Relaxed point defects in Sn2GeO6 (Pbcn)

Each is one defect in a periodic cell, named by the atoms that it adds and removes. Nearby atoms may have rearranged, and its site needn't be the most stable one. Unless it was free, the lattice is the bulk crystal's, which may come from another functional.

Sn in place of one O atom (Ge16O95Sn33, charge +2), loosely relaxed in r2SCAN:
144
Lattice="0 0 -10.171 9.1773 0 -5.0855 0 -16.8334 0" pbc="T T T"
Ge 9.123 -10.39 -14.31
Sn 6.915 -13.171 -13.996
Ge 6.89 -1.889 -13.98
O 5.646 -11.807 -13.171
O 5.775 -9.104 -13.163
O 5.861 -3.339 -13.152
O 5.715 -0.675 -13.173
O 5.853 -14.674 -13.027
O 5.639 -6.248 -13.032
O 7.927 -2.175 -12.409
O 8.059 -16.18 -12.262
O 7.915 -13.517 -12.287
O 8.146 -5.048 -12.281
O 8.031 -10.574 -12.174
O 8.062 -7.78 -12.234
Ge 6.881 -14.977 -11.454
Sn 4.565 -12.236 -11.455
Ge 4.59 -6.457 -11.467
Sn 9.157 -12.209 -11.428
Sn 6.681 -9.344 -11.36
Sn 2.297 -3.721 -11.433
Sn 6.886 -3.681 -11.437
Sn 4.586 -0.918 -11.444
O 1.066 -10.689 -10.652
O 1.126 -16.181 -10.64
O 5.707 -16.175 -10.635
O 1.261 -13.517 -10.639
O 5.856 -13.521 -10.634
O 1.169 -7.787 -10.554
O 5.729 -7.705 -10.618
O 1.066 -5.106 -10.59
O 5.628 -5.039 -10.644
O 5.559 -10.678 -10.461
O 1.257 -2.197 -10.469
O 5.847 -2.17 -10.465
O 3.324 -14.662 -9.887
O 7.926 -14.67 -9.893
O 3.6 -6.171 -9.878
O 8.095 -6.128 -9.845
O 3.539 -11.83 -9.746
O 8.156 -11.795 -9.713
O 7.96 -9.059 -9.722
O 3.335 -3.329 -9.738
O 7.918 -3.312 -9.727
O 3.464 -0.672 -9.717
O 8.062 -0.661 -9.716
O 3.305 -9.157 -9.622
Sn 0.005 -15.95 -8.907
Sn 4.578 -15.923 -8.907
Sn 6.885 -13.154 -8.928
Sn 2.262 -13.148 -8.9
Ge 4.583 -10.429 -8.924
Ge 9.159 -10.316 -8.915
Sn 2.42 -7.403 -8.905
Sn 6.892 -7.442 -8.894
Sn 0.01 -4.677 -8.914
Sn 4.629 -4.612 -8.914
Ge 2.298 -1.895 -8.906
Ge 6.891 -1.869 -8.899
Sn 9.156 -4.615 -8.836
O 5.707 -9.101 -8.156
O 0.953 -11.835 -8.097
O 5.673 -11.802 -8.067
O 1.275 -3.364 -8.068
O 5.868 -3.305 -8.055
O 1.124 -0.69 -8.09
O 5.718 -0.66 -8.09
O 5.672 -6.148 -7.953
O 1.26 -14.694 -7.94
O 5.845 -14.672 -7.935
O 1.025 -6.29 -7.917
O 3.579 -10.792 -7.408
O 8.154 -10.608 -7.358
O 3.341 -2.171 -7.338
O 7.941 -2.178 -7.334
O 3.47 -16.186 -7.175
O 8.065 -16.188 -7.18
O 3.334 -13.544 -7.211
O 7.912 -13.549 -7.225
O 8.002 -7.738 -7.184
O 3.559 -7.637 -7.184
O 3.573 -5.022 -7.202
Sn 0.454 -9.13 -7.122
O 8.149 -5.052 -7.131
Sn 6.829 -9.351 -6.464
Ge 2.303 -14.968 -6.374
Ge 6.895 -14.988 -6.374
Sn 4.626 -12.267 -6.369
Ge 4.654 -6.384 -6.358
Sn 2.318 -3.675 -6.353
Sn 0.01 -0.916 -6.354
Sn 4.599 -0.917 -6.362
Sn 2.944 -9.352 -6.251
Ge 9.169 -6.519 -6.328
Ge 0 -6.306 -6.275
Sn 6.899 -3.682 -6.347
O 1.281 -13.496 -5.552
O 5.728 -7.717 -5.61
O 1.13 -16.164 -5.55
O 5.718 -16.176 -5.549
O 5.879 -13.534 -5.518
O 0.981 -10.48 -5.453
O 5.507 -10.548 -5.465
O 1.051 -7.638 -5.528
O 1.037 -4.973 -5.477
O 5.649 -5.03 -5.5
O 1.277 -2.16 -5.382
O 5.859 -2.171 -5.384
O 3.349 -14.655 -4.804
O 7.938 -14.682 -4.802
O 8.092 -11.792 -4.772
O 7.859 -9.105 -4.759
O 3.547 -6.207 -4.781
O 3.536 -11.736 -4.689
O 8.151 -6.263 -4.749
O 3.342 -3.321 -4.64
O 7.923 -3.344 -4.631
O 3.478 -0.667 -4.63
O 8.063 -0.683 -4.634
O 3.535 -9.019 -4.432
Sn 2.308 -13.132 -3.85
Sn 6.822 -7.524 -3.887
Sn 0.007 -15.924 -3.821
Sn 4.591 -15.93 -3.819
Ge 4.646 -10.395 -3.767
Sn 2.256 -7.434 -3.798
Sn 4.589 -4.653 -3.806
Ge 2.31 -1.88 -3.808
O 1.066 -11.754 -3.062
O 1.181 -9.07 -3.035
O 1.276 -3.325 -2.965
O 1.134 -0.666 -3.006
O 1.254 -14.648 -2.862
O 1.004 -6.212 -2.818
O 3.598 -10.617 -2.211
O 3.336 -2.185 -2.236
O 3.466 -16.172 -2.093
O 3.324 -13.524 -2.144
O 3.548 -5.068 -2.117
O 3.398 -7.712 -2.05
Sn 0.02 -12.241 -1.395
Ge 2.289 -14.962 -1.284
Sn 2.308 -9.327 -1.304
Sn 0.018 -0.925 -1.278

Sn in place of one O atom (Ge16O95Sn33, charge +4), loosely relaxed in r2SCAN:
144
Lattice="0 0 -10.171 9.1773 0 -5.0855 0 -16.8334 0" pbc="T T T"
Ge 8.97 -10.556 -14.237
Ge 6.882 -1.882 -13.978
O 5.65 -11.805 -13.185
O 5.815 -9.11 -13.15
O 5.708 -0.664 -13.174
O 5.846 -3.333 -13.142
O 5.834 -14.681 -13.007
O 5.616 -6.246 -13.003
O 8.179 -10.469 -12.375
O 7.91 -2.167 -12.406
O 8.064 -16.158 -12.267
O 7.908 -13.466 -12.301
O 8.124 -5.028 -12.272
O 8.04 -7.754 -12.205
Sn 4.571 -12.25 -11.452
Ge 6.888 -14.985 -11.443
Sn 2.286 -9.315 -11.426
Sn 6.717 -9.315 -11.363
Ge 4.573 -6.452 -11.433
Sn 2.295 -3.71 -11.423
Sn 6.855 -3.668 -11.423
Sn 4.581 -0.914 -11.446
Ge 9.158 -6.24 -11.332
O 1.118 -16.165 -10.655
O 1.259 -13.487 -10.668
O 5.707 -16.163 -10.633
O 5.879 -13.501 -10.635
O 0.982 -10.639 -10.556
O 5.73 -7.714 -10.596
O 1.047 -5.094 -10.585
O 5.612 -5.048 -10.607
O 5.606 -10.675 -10.483
O 1.154 -7.78 -10.534
O 1.252 -2.19 -10.459
O 5.829 -2.16 -10.451
O 3.329 -14.647 -9.919
O 7.953 -14.631 -9.908
O 3.542 -11.803 -9.767
O 8.208 -11.703 -9.797
O 8.019 -9.053 -9.762
O 3.576 -6.19 -9.84
O 8.088 -6.125 -9.814
O 3.322 -3.334 -9.721
O 7.903 -3.3 -9.725
O 3.459 -0.661 -9.719
O 8.052 -0.648 -9.722
O 3.32 -9.143 -9.615
Sn 2.273 -13.146 -8.951
Sn 6.916 -13.118 -8.95
Sn 0.004 -15.954 -8.919
Sn 4.579 -15.918 -8.914
Ge 4.594 -10.399 -8.949
Sn 2.393 -7.419 -8.867
Sn 6.878 -7.433 -8.875
Sn 0.004 -4.653 -8.904
Sn 4.596 -4.626 -8.878
Ge 2.297 -1.887 -8.901
Ge 6.881 -1.864 -8.894
Sn 9.129 -4.582 -8.804
O 0.913 -11.761 -8.187
O 5.669 -11.778 -8.084
O 5.731 -9.113 -8.139
O 1.127 -0.673 -8.085
O 5.714 -0.653 -8.086
O 1.234 -14.643 -7.958
O 5.843 -14.638 -7.953
O 1.265 -3.351 -8.05
O 5.854 -3.327 -8.044
O 1.01 -6.269 -7.892
O 5.587 -6.229 -7.92
O 3.477 -10.825 -7.487
O 8.153 -10.607 -7.371
O 3.306 -13.533 -7.25
O 3.343 -2.185 -7.338
O 7.926 -2.188 -7.331
O 3.464 -16.174 -7.189
O 8.062 -16.182 -7.195
O 7.911 -13.519 -7.247
O 8.005 -7.753 -7.166
O 3.512 -5.105 -7.188
Sn 0.558 -8.943 -7.054
O 3.451 -7.813 -7.06
O 8.108 -5.078 -7.123
Ge 2.294 -14.974 -6.398
Ge 6.889 -15.002 -6.402
Sn 4.627 -12.315 -6.421
Sn 0.018 -12.198 -6.396
Sn 6.878 -9.334 -6.431
Sn 0.003 -0.918 -6.357
Sn 4.592 -0.922 -6.367
Ge 9.17 -6.501 -6.309
Ge 4.606 -6.436 -6.321
Sn 2.31 -3.676 -6.344
Sn 6.871 -3.691 -6.33
Sn 3.191 -9.587 -6.057
O 5.707 -16.169 -5.562
O 1.122 -16.141 -5.563
O 1.305 -13.446 -5.582
O 1.142 -10.358 -5.573
O 5.746 -7.746 -5.568
O 5.857 -13.541 -5.534
O 5.377 -10.432 -5.524
O 1.061 -7.62 -5.545
O 5.619 -5.061 -5.494
O 1.03 -4.962 -5.434
O 1.271 -2.154 -5.378
O 5.844 -2.173 -5.375
O 7.93 -14.689 -4.827
O 3.355 -14.629 -4.832
O 7.973 -11.836 -4.832
O 3.538 -6.226 -4.758
O 3.513 -11.663 -4.743
O 7.94 -9.146 -4.65
O 8.152 -6.268 -4.73
O 3.33 -3.326 -4.635
O 7.905 -3.345 -4.627
O 3.463 -0.661 -4.643
O 8.057 -0.68 -4.64
O 3.544 -8.977 -4.283
Sn 2.315 -13.129 -3.866
Sn 0.006 -15.925 -3.828
Sn 4.578 -15.941 -3.832
Sn 6.875 -13.24 -3.832
Ge 0.01 -10.278 -3.824
Sn 6.824 -7.48 -3.845
Sn 2.248 -7.402 -3.756
Sn 4.579 -4.644 -3.792
Ge 2.302 -1.875 -3.806
Ge 4.659 -10.38 -3.677
O 1.078 -11.714 -3.091
O 1.177 -9.057 -3.02
O 1.129 -0.655 -3.007
O 1.248 -14.625 -2.879
O 1.266 -3.312 -2.948
O 0.977 -6.205 -2.81
O 3.327 -13.509 -2.168
O 3.584 -10.624 -2.17
O 3.33 -2.179 -2.237
O 3.461 -16.166 -2.107
O 3.532 -5.074 -2.103
O 3.382 -7.71 -2.008
Sn 0.025 -12.226 -1.419
Ge 2.284 -14.972 -1.309
Sn 0.011 -0.932 -1.283

Sn in place of one O atom (Ge16O95Sn33, charge +6), loosely relaxed in r2SCAN:
144
Lattice="0 0 -10.171 9.1773 0 -5.0855 0 -16.8334 0" pbc="T T T"
Ge 8.94 -10.617 -14.16
Sn 9.148 -15.934 -14
O 5.75 -9.076 -13.24
O 5.867 -3.327 -13.173
O 5.707 -0.676 -13.17
O 5.688 -11.72 -13.074
O 5.632 -6.26 -13.05
O 5.779 -14.685 -12.979
O 8.212 -10.385 -12.366
O 8.117 -5.03 -12.361
O 7.923 -2.158 -12.441
O 8.035 -16.151 -12.267
O 7.848 -13.464 -12.297
O 8.147 -7.753 -12.219
Ge 4.588 -6.424 -11.491
Sn 6.893 -3.646 -11.467
Sn 9.168 -0.901 -11.456
Ge 2.29 -15.024 -11.435
Ge 6.855 -15.003 -11.427
Sn 4.532 -12.267 -11.408
Sn 6.513 -9.358 -11.437
Sn 4.578 -0.934 -11.446
O 5.673 -5.057 -10.672
O 1.106 -16.184 -10.624
O 5.692 -16.185 -10.629
O 1.232 -13.553 -10.577
O 5.83 -13.519 -10.606
O 1.137 -7.774 -10.578
O 5.715 -7.72 -10.6
O 1.086 -5.113 -10.619
O 0.916 -10.653 -10.508
O 1.236 -2.196 -10.488
O 5.827 -2.188 -10.461
O 5.538 -10.681 -10.404
O 3.312 -14.66 -9.872
O 7.924 -14.638 -9.9
O 8.164 -6.191 -9.886
O 3.633 -6.125 -9.911
O 7.99 -9.124 -9.829
O 3.316 -3.301 -9.777
O 3.44 -11.786 -9.736
O 8.144 -11.803 -9.729
O 7.909 -3.329 -9.748
O 3.443 -0.655 -9.742
O 8.041 -0.648 -9.738
O 3.227 -9.12 -9.564
Sn 2.389 -7.289 -8.996
Sn 0.008 -4.609 -8.972
Sn 4.649 -4.525 -8.986
Sn 4.569 -15.94 -8.913
Sn 9.164 -15.929 -8.904
Sn 2.24 -13.18 -8.892
Sn 6.838 -13.164 -8.905
Ge 4.472 -10.462 -8.901
Sn 6.873 -7.382 -8.91
Sn 9.176 -4.605 -8.883
Ge 2.27 -1.853 -8.935
Ge 6.891 -1.85 -8.914
O 5.564 -11.798 -8.064
O 0.914 -11.713 -8.092
O 1.259 -3.326 -8.098
O 5.871 -3.282 -8.063
O 1.106 -0.651 -8.099
O 5.713 -0.652 -8.097
O 5.671 -9.108 -8.003
O 1.019 -6.248 -7.985
O 5.649 -6.117 -7.975
O 5.801 -14.663 -7.927
O 1.182 -14.631 -7.894
O 8.151 -10.732 -7.359
O 7.952 -2.175 -7.368
O 3.324 -2.131 -7.38
O 3.461 -10.604 -7.316
O 3.569 -4.922 -7.264
O 3.452 -16.167 -7.188
O 8.045 -16.183 -7.186
O 7.869 -13.551 -7.223
O 3.251 -13.493 -7.192
O 8.031 -7.754 -7.232
O 3.438 -7.496 -7.215
O 8.152 -5.075 -7.185
Ge 2.287 -15.009 -6.363
Ge 6.857 -15.013 -6.383
Sn 4.546 -12.266 -6.365
Sn 9.174 -12.35 -6.402
Sn 7.115 -9.361 -6.414
Ge 0.013 -6.208 -6.374
Ge 4.604 -6.187 -6.416
Sn 6.917 -3.653 -6.383
Sn 2.298 -3.598 -6.387
Sn 4.592 -0.919 -6.38
Sn 0 -12.329 -6.322
Sn 4.174 -9.059 -6.309
Sn 0.255 -9.084 -6.221
O 5.714 -7.755 -5.66
O 1.235 -7.538 -5.619
O 1.106 -16.164 -5.545
O 5.696 -16.181 -5.548
O 1.297 -13.524 -5.497
O 5.816 -13.518 -5.541
O 5.539 -10.444 -5.491
O 1.047 -4.951 -5.533
O 5.682 -5.02 -5.502
O 1.063 -10.655 -5.37
O 5.847 -2.174 -5.4
O 1.245 -2.145 -5.386
O 3.353 -14.685 -4.81
O 7.89 -14.666 -4.808
O 7.933 -11.853 -4.775
O 8.147 -6.266 -4.809
O 3.594 -6.22 -4.803
O 3.323 -3.319 -4.674
O 7.918 -3.319 -4.675
O 3.456 -0.675 -4.658
O 8.041 -0.664 -4.651
O 3.626 -11.812 -4.59
O 8.019 -9.123 -4.594
O 3.438 -9.121 -4.483
Sn 6.876 -7.464 -3.857
Sn 4.571 -15.982 -3.821
Sn 2.339 -13.219 -3.809
Sn 6.777 -13.246 -3.812
Sn 2.352 -7.469 -3.775
Sn 4.584 -4.598 -3.819
Ge 2.288 -1.864 -3.823
Ge 6.877 -1.864 -3.835
Ge 0.085 -10.525 -3.728
Ge 4.549 -10.432 -3.688
O 1.153 -9.13 -3.03
O 1.276 -3.33 -2.99
O 1.122 -0.659 -3.008
O 1.109 -11.843 -2.947
O 1.023 -6.256 -2.883
O 1.236 -14.662 -2.819
O 3.341 -2.19 -2.273
O 3.541 -5.078 -2.151
O 3.453 -16.196 -2.094
O 3.304 -13.54 -2.088
O 3.567 -10.603 -2.124
O 3.409 -7.757 -2.019
Ge 0.025 -6.464 -1.294
Sn 2.3 -3.691 -1.296
Sn 0.001 -0.919 -1.284
Sn 2.228 -9.347 -1.239

Sn in place of one O atom (Ge16O95Sn33, charge +3, atomic moments summing to 0.8 μB), loosely relaxed in r2SCAN:
144
Lattice="0 0 -10.171 9.1773 0 -5.0855 0 -16.8334 0" pbc="T T T"
Ge 9.058 -10.467 -14.242
Ge 6.883 -1.882 -13.978
O 5.646 -11.796 -13.18
O 5.788 -9.106 -13.155
O 5.709 -0.667 -13.172
O 5.853 -3.335 -13.148
O 5.84 -14.671 -13.016
O 5.627 -6.248 -13.018
O 7.917 -2.17 -12.407
O 8.058 -16.167 -12.263
O 7.905 -13.49 -12.289
O 8.106 -10.519 -12.275
O 8.133 -5.039 -12.278
O 8.067 -7.775 -12.219
Sn 4.567 -12.243 -11.455
Ge 4.583 -6.455 -11.45
Ge 6.882 -14.977 -11.446
Sn 9.167 -12.202 -11.444
Sn 6.706 -9.331 -11.366
Ge 9.164 -6.278 -11.353
Sn 2.293 -3.715 -11.429
Sn 6.871 -3.673 -11.431
Sn 4.581 -0.914 -11.445
O 1.254 -13.499 -10.652
O 1.119 -16.171 -10.645
O 5.704 -16.166 -10.633
O 5.863 -13.508 -10.631
O 1.022 -10.661 -10.594
O 5.733 -7.71 -10.611
O 1.057 -5.101 -10.585
O 5.622 -5.043 -10.627
O 5.581 -10.673 -10.477
O 1.154 -7.783 -10.543
O 1.252 -2.192 -10.464
O 5.836 -2.164 -10.458
O 3.321 -14.653 -9.9
O 7.935 -14.647 -9.896
O 3.592 -6.178 -9.859
O 3.539 -11.817 -9.761
O 8.095 -6.133 -9.831
O 8.165 -11.748 -9.747
O 7.983 -9.055 -9.736
O 3.327 -3.328 -9.731
O 7.908 -3.307 -9.726
O 3.459 -0.664 -9.717
O 8.054 -0.653 -9.718
O 3.308 -9.147 -9.616
Sn 0.001 -15.948 -8.911
Sn 4.576 -15.918 -8.91
Sn 2.261 -13.143 -8.926
Sn 6.894 -13.132 -8.933
Ge 4.588 -10.417 -8.943
Ge 9.173 -10.299 -8.911
Sn 2.401 -7.402 -8.896
Sn 6.881 -7.437 -8.887
Sn 0.004 -4.663 -8.909
Sn 4.615 -4.613 -8.9
Ge 2.294 -1.888 -8.903
Ge 6.883 -1.863 -8.896
Sn 9.142 -4.6 -8.824
O 0.918 -11.802 -8.142
O 5.664 -11.785 -8.068
O 5.711 -9.106 -8.141
O 1.269 -3.358 -8.06
O 1.121 -0.68 -8.088
O 5.713 -0.652 -8.088
O 5.86 -3.31 -8.049
O 1.242 -14.665 -7.947
O 5.839 -14.65 -7.941
O 1.018 -6.279 -7.906
O 5.642 -6.174 -7.938
O 3.504 -10.825 -7.466
O 8.15 -10.604 -7.36
O 3.338 -2.174 -7.337
O 7.932 -2.178 -7.333
O 3.463 -16.177 -7.181
O 8.061 -16.181 -7.185
O 3.313 -13.538 -7.231
O 7.909 -13.529 -7.23
O 7.998 -7.74 -7.173
O 3.55 -5.051 -7.196
O 3.524 -7.687 -7.143
O 8.131 -5.059 -7.127
Sn 0.54 -9.05 -7.028
Ge 2.293 -14.969 -6.384
Ge 6.889 -14.988 -6.386
Sn 4.611 -12.287 -6.39
Sn 6.86 -9.337 -6.444
Sn 0.004 -0.915 -6.355
Sn 4.593 -0.915 -6.364
Ge 9.165 -6.505 -6.318
Ge 4.64 -6.39 -6.342
Sn 2.312 -3.673 -6.348
Sn 6.887 -3.679 -6.34
Sn 3.142 -9.433 -6.175
O 1.122 -16.152 -5.554
O 5.709 -16.165 -5.554
O 1.287 -13.471 -5.563
O 5.734 -7.724 -5.589
O 5.867 -13.521 -5.527
O 1.037 -10.44 -5.485
O 5.384 -10.442 -5.522
O 1.062 -7.632 -5.54
O 1.032 -4.972 -5.461
O 5.637 -5.035 -5.494
O 1.27 -2.157 -5.379
O 5.851 -2.167 -5.38
O 7.929 -14.679 -4.811
O 3.348 -14.639 -4.818
O 8.026 -11.796 -4.789
O 3.543 -6.214 -4.771
O 3.525 -11.707 -4.703
O 7.892 -9.128 -4.693
O 8.147 -6.263 -4.74
O 3.335 -3.322 -4.637
O 7.914 -3.341 -4.629
O 3.468 -0.662 -4.635
O 8.057 -0.678 -4.636
O 3.521 -8.995 -4.339
Sn 2.306 -13.128 -3.853
Sn 6.825 -7.504 -3.862
Sn 0.003 -15.923 -3.823
Sn 4.581 -15.932 -3.824
Sn 6.892 -13.199 -3.826
Sn 2.25 -7.414 -3.772
Sn 4.581 -4.647 -3.797
Ge 2.304 -1.877 -3.807
Ge 4.637 -10.385 -3.719
O 1.064 -11.734 -3.068
O 1.169 -9.058 -3.02
O 1.27 -3.32 -2.958
O 1.129 -0.66 -3.006
O 1.249 -14.636 -2.869
O 0.988 -6.207 -2.815
O 3.323 -13.516 -2.154
O 3.584 -10.621 -2.187
O 3.331 -2.182 -2.236
O 3.461 -16.167 -2.098
O 3.54 -5.07 -2.108
O 3.385 -7.709 -2.024
Sn 0.014 -12.225 -1.395
Ge 2.283 -14.964 -1.295
Sn 2.291 -9.321 -1.278
Sn 0.012 -0.925 -1.279

Sn in place of one O atom (Ge16O95Sn33, charge +5, atomic moments summing to 0.8 μB), loosely relaxed in r2SCAN:
144
Lattice="0 0 -10.171 9.1773 0 -5.0855 0 -16.8334 0" pbc="T T T"
Ge 8.949 -10.635 -14.183
Sn 9.148 -15.94 -14.002
Sn 9.166 -4.646 -14.009
O 5.791 -9.102 -13.168
O 5.859 -3.332 -13.156
O 5.701 -0.675 -13.172
O 5.685 -11.745 -13.101
O 5.786 -14.684 -12.991
O 5.622 -6.262 -13.037
O 8.228 -10.45 -12.385
O 7.919 -2.168 -12.425
O 8.035 -16.158 -12.268
O 7.867 -13.477 -12.313
O 8.104 -5.072 -12.315
O 8.15 -7.824 -12.201
Ge 4.59 -6.459 -11.471
Ge 6.858 -14.992 -11.436
Sn 9.153 -12.281 -11.413
Sn 4.547 -12.244 -11.423
Sn 6.714 -9.34 -11.376
Ge 9.151 -6.293 -11.391
Sn 6.888 -3.664 -11.448
Sn 4.576 -0.93 -11.446
Sn 9.166 -0.904 -11.449
O 5.652 -5.056 -10.657
O 1.105 -16.173 -10.635
O 5.69 -16.178 -10.632
O 1.229 -13.531 -10.613
O 5.832 -13.513 -10.618
O 1.138 -7.773 -10.575
O 5.738 -7.725 -10.601
O 1.074 -5.113 -10.582
O 0.93 -10.651 -10.535
O 1.238 -2.192 -10.479
O 5.828 -2.184 -10.459
O 5.531 -10.627 -10.448
O 3.311 -14.658 -9.89
O 7.922 -14.633 -9.904
O 3.623 -6.154 -9.886
O 8.091 -11.761 -9.769
O 8.114 -6.159 -9.846
O 3.311 -3.312 -9.754
O 3.458 -11.787 -9.743
O 7.956 -9.096 -9.711
O 7.909 -3.321 -9.735
O 3.444 -0.66 -9.733
O 8.04 -0.646 -9.731
O 3.246 -9.119 -9.581
Sn 2.369 -7.322 -8.974
Sn 4.64 -4.553 -8.965
Sn 4.564 -15.935 -8.914
Sn 9.163 -15.92 -8.907
Sn 2.242 -13.18 -8.915
Sn 6.844 -13.145 -8.917
Ge 4.488 -10.447 -8.927
Sn 6.876 -7.413 -8.891
Sn 9.168 -4.609 -8.864
Ge 2.271 -1.866 -8.921
Ge 6.886 -1.854 -8.908
O 5.564 -11.786 -8.073
O 0.935 -11.738 -8.115
O 1.247 -3.345 -8.081
O 5.867 -3.295 -8.055
O 1.102 -0.661 -8.095
O 5.705 -0.655 -8.095
O 5.652 -9.1 -7.97
O 5.807 -14.658 -7.941
O 1.198 -14.646 -7.92
O 1.008 -6.28 -7.936
O 5.636 -6.143 -7.95
O 8.155 -10.703 -7.391
O 7.94 -2.169 -7.353
O 3.309 -2.144 -7.357
O 3.461 -10.59 -7.324
O 3.449 -16.165 -7.187
O 8.044 -16.179 -7.189
O 3.261 -13.495 -7.212
O 7.872 -13.539 -7.234
O 8.028 -7.733 -7.191
O 3.402 -7.507 -7.163
O 8.151 -5.063 -7.155
O 3.561 -4.932 -7.244
Sn 0.722 -9.134 -6.757
Ge 2.28 -14.991 -6.371
Ge 6.856 -15.002 -6.391
Sn 4.547 -12.259 -6.373
Sn 7.141 -9.362 -6.401
Ge 4.597 -6.195 -6.387
Sn 6.91 -3.654 -6.364
Sn 2.277 -3.625 -6.366
Sn 4.585 -0.921 -6.376
Sn 4.222 -9.065 -6.305
O 1.103 -16.158 -5.55
O 5.689 -16.177 -5.555
O 5.817 -13.52 -5.553
O 5.721 -7.748 -5.63
O 1.289 -13.499 -5.531
O 5.57 -10.447 -5.487
O 1.096 -7.622 -5.526
O 1.03 -4.988 -5.513
O 5.664 -5.012 -5.484
O 0.996 -10.583 -5.427
O 1.239 -2.153 -5.375
O 5.843 -2.172 -5.39
O 3.338 -14.667 -4.812
O 7.885 -14.682 -4.813
O 7.957 -11.869 -4.815
O 8.139 -6.28 -4.773
O 3.573 -6.22 -4.787
O 3.312 -3.328 -4.656
O 3.452 -0.676 -4.652
O 3.634 -11.785 -4.611
O 8.028 -9.133 -4.589
O 7.913 -3.336 -4.648
O 8.042 -0.674 -4.646
O 3.469 -9.109 -4.481
Sn 4.563 -15.969 -3.827
Sn 2.324 -13.167 -3.833
Sn 6.794 -13.242 -3.828
Ge 0.01 -10.373 -3.832
Sn 2.304 -7.483 -3.793
Sn 6.873 -7.492 -3.81
Sn 4.572 -4.613 -3.791
Ge 2.287 -1.87 -3.812
Ge 6.875 -1.874 -3.822
Ge 4.578 -10.408 -3.667
O 1.06 -11.784 -3.057
O 1.16 -9.101 -3.023
O 1.265 -3.325 -2.969
O 1.12 -0.654 -3.008
O 1.02 -6.237 -2.858
O 1.233 -14.639 -2.842
O 3.333 -2.19 -2.257
O 3.541 -10.625 -2.151
O 3.449 -16.185 -2.098
O 3.299 -13.514 -2.108
O 3.539 -5.081 -2.117
O 3.399 -7.753 -2.032
Sn 0.023 -12.306 -1.396
Ge 2.284 -14.998 -1.286
Sn 2.242 -9.338 -1.254
Ge 0.02 -6.463 -1.269
Sn 2.291 -3.703 -1.276
Sn 0.003 -0.917 -1.283
